Relaxed structures from a DFT study of Te on As's site at the antiphase boundary on (110) in AlAs (F-43m)

They can include metastable forms and reference structures, such as a clean host or a free molecule. Learned potentials proposed many of the starting structures, and made any amorphous part.

A guest at one site (Al108As107Te, charge +1), relaxed in r2SCAN:
216
Lattice="0 11.3577 0 -12.0466 0 0 0 0 36.3408" pbc="T T T"
Al -10.039 3.057 0.899
Al -6.024 3.057 0.9
Al -2.008 3.057 0.9
As -8.031 4.473 0.887
As -4.016 4.473 0.887
As 0 4.473 0.887
Al -10.039 8.736 0.901
Al -6.023 8.736 0.9
Al -2.008 8.736 0.9
As -8.031 10.152 0.887
As -4.016 10.152 0.887
As 0 10.152 0.887
Al -8.031 0.219 2.879
Al -4.016 0.22 2.879
Al 0 0.219 2.879
As -10.039 1.634 2.916
As -6.024 1.634 2.918
As -2.008 1.634 2.918
Al -8.031 5.898 2.88
Al -4.016 5.898 2.88
Al 0 5.898 2.88
As -10.039 7.313 2.919
As -6.023 7.313 2.918
As -2.008 7.313 2.918
Al -10.039 3.079 4.912
Al -6.024 3.078 4.915
Al -2.008 3.078 4.915
As -8.031 4.481 4.872
As -4.016 4.48 4.872
As 0 4.481 4.872
Al -10.039 8.757 4.916
Al -6.023 8.757 4.915
Al -2.008 8.757 4.915
As -8.031 10.159 4.871
As -4.016 10.16 4.871
As 0 10.159 4.871
As -10.039 1.54 6.872
As -6.024 1.54 6.879
As -2.008 1.54 6.879
As -10.039 7.221 6.881
As -6.023 7.22 6.879
As -2.009 7.221 6.879
Al -8.031 0.082 6.966
Al -4.016 0.083 6.967
Al 0 0.082 6.966
Al -8.031 5.764 6.967
Al -4.016 5.762 6.967
Al -0.001 5.764 6.967
Al -8.029 4.173 8.944
Al -4.016 4.17 8.944
Al -0.002 4.173 8.944
Al -8.031 9.849 8.944
Al -0.001 9.849 8.944
Al -4.016 9.85 8.945
As -10.039 2.716 9.029
As -6.024 2.714 9.04
As -2.007 2.714 9.04
As -10.039 8.392 9.044
As -6.023 8.391 9.041
As -2.008 8.391 9.041
Al -10.039 1.175 10.968
Al -6.023 1.18 10.992
Al -2.008 1.18 10.992
Al -10.039 6.857 10.998
Al -6.019 6.856 10.993
Al -2.012 6.855 10.993
As -4.016 11.137 11.05
As -4.016 5.449 11.052
As -8.03 5.455 11.053
As -0.001 5.455 11.053
As -8.03 11.133 11.052
As -0.001 11.132 11.052
As -10.039 2.635 12.974
As -6.018 2.621 13.008
As -2.014 2.621 13.008
Al -8.015 4.038 13.033
Al -4.016 4.047 13.043
Al -0.016 4.038 13.033
As -10.039 8.299 13.011
As -6.011 8.301 13.001
As -2.02 8.301 13.001
Al -8.021 9.702 13.026
Al -4.016 9.73 13.036
Al -0.011 9.702 13.026
Al -10.039 1.075 14.846
Al -6.014 1.21 15.018
Al -2.017 1.21 15.018
As -8.022 5.488 15.025
As -0.01 5.489 15.025
Al -10.039 6.9 15.035
Al -6.007 6.905 15.025
Al -2.025 6.905 15.024
As -8.003 11.115 15.044
As -0.028 11.115 15.043
As -4.016 5.464 15.053
As -4.016 11.14 15.053
Te -10.039 2.618 17.06
As -5.999 2.604 17.06
As -2.032 2.604 17.06
Al -4.016 4.057 17.06
Al -7.853 4.178 17.06
Al -0.179 4.179 17.06
As -10.039 8.3 17.06
As -6.019 8.302 17.06
As -2.013 8.302 17.06
Al -8.031 9.711 17.06
Al -4.016 9.731 17.06
Al 0 9.711 17.06
Al -6.014 1.21 19.102
Al -2.018 1.21 19.102
As -8.022 5.488 19.095
As -4.016 5.464 19.067
As -0.01 5.489 19.095
Al -10.039 6.9 19.085
Al -6.007 6.905 19.095
Al -2.025 6.905 19.095
As -8.003 11.114 19.076
As -4.016 11.14 19.067
As -0.028 11.115 19.076
Al -10.039 1.074 19.274
As -10.039 2.635 21.146
As -6.017 2.621 21.112
As -2.014 2.621 21.112
Al -8.015 4.038 21.086
Al -4.016 4.047 21.077
Al -0.016 4.038 21.086
As -10.039 8.299 21.109
As -6.011 8.3 21.119
As -2.02 8.3 21.119
Al -8.021 9.702 21.094
Al -4.016 9.73 21.083
Al -0.011 9.702 21.093
Al -6.023 1.18 23.128
Al -2.009 1.18 23.128
As -4.016 5.449 23.068
As -8.03 5.455 23.067
As -0.001 5.455 23.067
Al -10.039 6.857 23.122
Al -6.019 6.856 23.127
Al -2.012 6.855 23.127
As -8.03 11.133 23.067
As -4.016 11.137 23.07
As -0.001 11.132 23.067
Al -10.039 1.175 23.152
As -10.039 2.716 25.09
As -6.024 2.714 25.08
As -2.007 2.714 25.08
As -10.039 8.392 25.076
As -6.023 8.391 25.078
As -2.008 8.391 25.078
Al -8.03 4.173 25.176
Al -4.016 4.17 25.176
Al -0.002 4.173 25.176
Al -8.031 9.849 25.175
Al -0.001 9.849 25.175
Al -4.016 9.85 25.175
Al -8.031 0.082 27.153
Al -4.016 0.083 27.152
Al 0 0.082 27.153
As -10.039 1.54 27.248
As -6.024 1.54 27.241
As -2.008 1.54 27.241
Al -8.031 5.764 27.153
Al -4.016 5.762 27.152
Al -0.001 5.764 27.153
As -10.039 7.221 27.239
As -6.023 7.22 27.241
As -2.009 7.22 27.241
Al -10.039 3.079 29.208
Al -6.024 3.078 29.204
Al -2.008 3.078 29.204
As -8.031 4.481 29.248
As -4.016 4.48 29.248
As 0 4.481 29.248
Al -10.039 8.757 29.204
Al -6.023 8.757 29.205
Al -2.008 8.757 29.205
As -8.031 10.159 29.249
As -4.016 10.16 29.248
As 0 10.159 29.249
Al -8.031 0.219 31.241
Al -4.016 0.22 31.24
Al 0 0.219 31.241
As -10.039 1.634 31.203
As -6.024 1.634 31.201
As -2.008 1.634 31.201
Al -8.031 5.898 31.24
Al -4.016 5.898 31.24
Al 0 5.898 31.24
As -10.039 7.313 31.201
As -6.023 7.313 31.202
As -2.008 7.313 31.202
Al -10.039 3.057 33.22
Al -6.024 3.057 33.219
Al -2.008 3.057 33.219
As -8.031 4.473 33.233
As -4.016 4.473 33.233
As 0 4.473 33.233
Al -10.039 8.736 33.219
Al -6.023 8.736 33.219
Al -2.008 8.736 33.219
As -8.031 10.152 33.233
As -4.016 10.152 33.233
As 0 10.152 33.233
Al -8.031 0.217 35.23
Al -4.016 0.217 35.23
Al 0 0.217 35.23
As -10.039 1.635 35.23
As -6.024 1.635 35.23
As -2.008 1.635 35.23
Al -8.031 5.896 35.23
Al -4.016 5.896 35.23
Al 0 5.896 35.23
As -10.039 7.314 35.23
As -6.023 7.314 35.23
As -2.008 7.314 35.23
